Relaxed surfaces of ZnRh2MnSb (P4/nmm)

Miller indices refer to the conventional cell with roughly a = 4.2 Å, c = 8.9 Å. A slab's termination, or an adsorbate's site, needn't be the most stable one. Unless it was free, the lattice is the bulk crystal's, which may come from another functional.

A (001) slab (4 Mn, 8 Rh, 4 Sb and 4 Zn atoms, net moment 0.5 μB), relaxed in RPBE:
20
Lattice="4.2601 0 0 0 4.2601 0 0 0 30.2863" pbc="T T F"
Sb 1.065 1.065 7.103
Mn 3.195 3.195 7.297
Rh 3.195 1.065 8.833
Rh 1.065 3.195 8.833
Zn 3.195 3.195 10.418
Zn 1.065 1.065 10.504
Rh 3.195 1.065 12.076
Rh 1.065 3.195 12.076
Mn 1.065 1.065 13.72
Sb 3.195 3.195 13.757
Sb 1.065 1.065 16.529
Mn 3.195 3.195 16.566
Rh 3.195 1.065 18.21
Rh 1.065 3.195 18.21
Zn 3.195 3.195 19.782
Zn 1.065 1.065 19.869
Rh 3.195 1.065 21.453
Rh 1.065 3.195 21.453
Mn 1.065 1.065 22.989
Sb 3.195 3.195 23.183

A (001) slab with O added as an adsorbate (8 Mn, 1 O, 16 Rh, 8 Sb and 8 Zn atoms, net moment 0.8 μB), relaxed in RPBE with the first 28 atoms held:
41
Lattice="4.2601 4.2601 0 -4.2601 4.2601 0 0 0 30.2863" pbc="T T F"
Sb 1.065 1.065 5.853
Sb 1.065 5.325 5.853
Mn -1.065 3.195 6.047
Mn 3.195 3.195 6.047
Rh -1.065 1.065 7.583
Rh -3.195 3.195 7.583
Rh 1.065 3.195 7.583
Rh -1.065 5.325 7.583
Zn -1.065 3.195 9.168
Zn 3.195 3.195 9.168
Zn 1.065 1.065 9.254
Zn 1.065 5.325 9.254
Rh -1.065 1.065 10.826
Rh -3.195 3.195 10.826
Rh 1.065 3.195 10.826
Rh -1.065 5.325 10.826
Mn 1.065 1.065 12.47
Sb -1.065 3.195 12.507
Sb 3.195 3.195 12.507
Mn 1.065 5.325 12.47
Sb 1.065 1.065 15.279
Mn -1.065 3.195 15.316
Mn 3.195 3.195 15.316
Sb 1.065 5.325 15.279
Rh -1.065 1.065 16.96
Rh -3.195 3.195 16.96
Rh 1.065 3.195 16.96
Rh -1.065 5.325 16.96
Zn -1.065 3.195 18.53
Zn 3.195 3.195 18.53
Zn 1.065 1.065 18.61
Zn 1.065 5.325 18.627
Rh -1.051 1.065 20.214
Rh -3.195 3.209 20.214
Rh 1.065 3.181 20.213
Rh -1.079 5.325 20.213
Mn 1.065 1.065 21.695
Mn 1.065 5.325 21.733
Sb -1.065 3.195 21.927
Sb 3.195 3.195 21.927
O 1.063 1.063 23.322

A (001) slab with O added as an adsorbate (8 Mn, 1 O, 16 Rh, 8 Sb and 8 Zn atoms, net moment 0.5 μB), relaxed in RPBE with the first 28 atoms held:
41
Lattice="4.2601 4.2601 0 -4.2601 4.2601 0 0 0 30.2863" pbc="T T F"
Sb 1.065 1.065 5.853
Sb 1.065 5.325 5.853
Mn -1.065 3.195 6.047
Mn 3.195 3.195 6.047
Rh -1.065 1.065 7.583
Rh -3.195 3.195 7.583
Rh 1.065 3.195 7.583
Rh -1.065 5.325 7.583
Zn -1.065 3.195 9.168
Zn 3.195 3.195 9.168
Zn 1.065 1.065 9.254
Zn 1.065 5.325 9.254
Rh -1.065 1.065 10.826
Rh -3.195 3.195 10.826
Rh 1.065 3.195 10.826
Rh -1.065 5.325 10.826
Mn 1.065 1.065 12.47
Sb -1.065 3.195 12.507
Sb 3.195 3.195 12.507
Mn 1.065 5.325 12.47
Sb 1.065 1.065 15.279
Mn -1.065 3.195 15.316
Mn 3.195 3.195 15.316
Sb 1.065 5.325 15.279
Rh -1.065 1.065 16.96
Rh -3.195 3.195 16.96
Rh 1.065 3.195 16.96
Rh -1.065 5.325 16.96
Zn -1.067 3.154 18.521
Zn 3.193 3.236 18.521
Zn 0.999 1.065 18.664
Zn 1.118 5.325 18.658
Rh -1.082 5.325 20.044
Rh 1.062 3.195 20.19
Rh 1.062 7.455 20.19
Rh 3.182 5.325 20.37
Sb -1.038 3.37 21.769
Sb -1.038 7.28 21.769
Mn -3.093 5.325 21.921
Mn 2.9 5.325 23.108
O 0.362 1.065 23.639

A (001) slab with CO added as an adsorbate (1 C, 8 Mn, 1 O, 16 Rh, 8 Sb and 8 Zn atoms, net moment 0.1 μB), relaxed in RPBE with the first 28 atoms held:
42
Lattice="4.2601 4.2601 0 -4.2601 4.2601 0 0 0 30.2863" pbc="T T F"
Sb 1.065 1.065 5.853
Sb 1.065 5.325 5.853
Mn -1.065 3.195 6.047
Mn 3.195 3.195 6.047
Rh -1.065 1.065 7.583
Rh -3.195 3.195 7.583
Rh 1.065 3.195 7.583
Rh -1.065 5.325 7.583
Zn -1.065 3.195 9.168
Zn 3.195 3.195 9.168
Zn 1.065 1.065 9.254
Zn 1.065 5.325 9.254
Rh -1.065 1.065 10.826
Rh -3.195 3.195 10.826
Rh 1.065 3.195 10.826
Rh -1.065 5.325 10.826
Mn 1.065 1.065 12.47
Sb -1.065 3.195 12.507
Sb 3.195 3.195 12.507
Mn 1.065 5.325 12.47
Sb 1.065 1.065 15.279
Mn -1.065 3.195 15.316
Mn 3.195 3.195 15.316
Sb 1.065 5.325 15.279
Rh -1.065 1.065 16.96
Rh -3.195 3.195 16.96
Rh 1.065 3.195 16.96
Rh -1.065 5.325 16.96
Zn -1.065 3.195 18.529
Zn 3.195 3.195 18.529
Zn 1.065 1.065 18.606
Zn 1.065 5.325 18.643
Rh -1.033 1.065 20.202
Rh -3.195 3.227 20.202
Rh 1.065 3.163 20.202
Rh -1.097 5.325 20.202
Mn 1.065 5.325 21.67
Mn 1.065 1.065 21.946
Sb -1.065 3.195 21.907
Sb 3.195 3.195 21.907
C 1.065 1.065 23.916
O 1.065 1.065 25.075

A (001) slab with CO added as an adsorbate (1 C, 8 Mn, 1 O, 16 Rh, 8 Sb and 8 Zn atoms, net moment 6.2 μB), relaxed in RPBE with the first 28 atoms held:
42
Lattice="4.2601 4.2601 0 -4.2601 4.2601 0 0 0 30.2863" pbc="T T F"
Sb 1.065 1.065 5.853
Sb 1.065 5.325 5.853
Mn -1.065 3.195 6.047
Mn 3.195 3.195 6.047
Rh -1.065 1.065 7.583
Rh -3.195 3.195 7.583
Rh 1.065 3.195 7.583
Rh -1.065 5.325 7.583
Zn -1.065 3.195 9.168
Zn 3.195 3.195 9.168
Zn 1.065 1.065 9.254
Zn 1.065 5.325 9.254
Rh -1.065 1.065 10.826
Rh -3.195 3.195 10.826
Rh 1.065 3.195 10.826
Rh -1.065 5.325 10.826
Mn 1.065 1.065 12.47
Sb -1.065 3.195 12.507
Sb 3.195 3.195 12.507
Mn 1.065 5.325 12.47
Sb 1.065 1.065 15.279
Mn -1.065 3.195 15.316
Mn 3.195 3.195 15.316
Sb 1.065 5.325 15.279
Rh -1.065 1.065 16.96
Rh -3.195 3.195 16.96
Rh 1.065 3.195 16.96
Rh -1.065 5.325 16.96
Zn -1.061 3.181 18.517
Zn 3.199 3.209 18.517
Zn 1.082 5.325 18.625
Zn 1.035 1.065 18.668
Rh -1.045 5.325 20.13
Rh 1.073 3.207 20.182
Rh 3.154 5.325 20.236
Rh 1.073 7.443 20.182
Sb -1.043 3.278 21.784
Mn -3.164 5.325 21.771
Sb -1.042 7.372 21.784
Mn -0.946 1.065 23.095
C 0.261 1.067 24.458
O 1.022 1.069 25.351
